Relaxed crystal structures

TiTc2O6 (P42/mnm), relaxed in r2SCAN:
{"group": "P4_2/mnm", "cell": {"a": 4.639, "c": 9.081}, "sites": [["Tc", "4e", 0, 0, 0.3335], ["Ti", "2a", 0, 0, 0], ["O", "4f", 0.3003, 0.3003, 0], ["O", "8j", 0.3055, 0.3055, 0.3364]]}

CdRu2O6 (P42/mnm), relaxed in r2SCAN:
{"group": "P4_2/mnm", "cell": {"a": 4.71, "c": 9.319}, "sites": [["Ru", "4e", 0, 0, 0.3302], ["Cd", "2a", 0, 0, 0], ["O", "4f", 0.3269, 0.3269, 0], ["O", "8j", 0.2892, 0.2892, 0.3145]]}

GeTc2O6 (P42/mnm), relaxed in r2SCAN:
{"group": "P4_2/mnm", "cell": {"a": 4.597, "c": 8.913}, "sites": [["Tc", "4e", 0, 0, 0.3377], ["Ge", "2a", 0, 0, 0], ["O", "4f", 0.2891, 0.2891, 0], ["O", "8j", 0.3104, 0.3104, 0.3393]]}
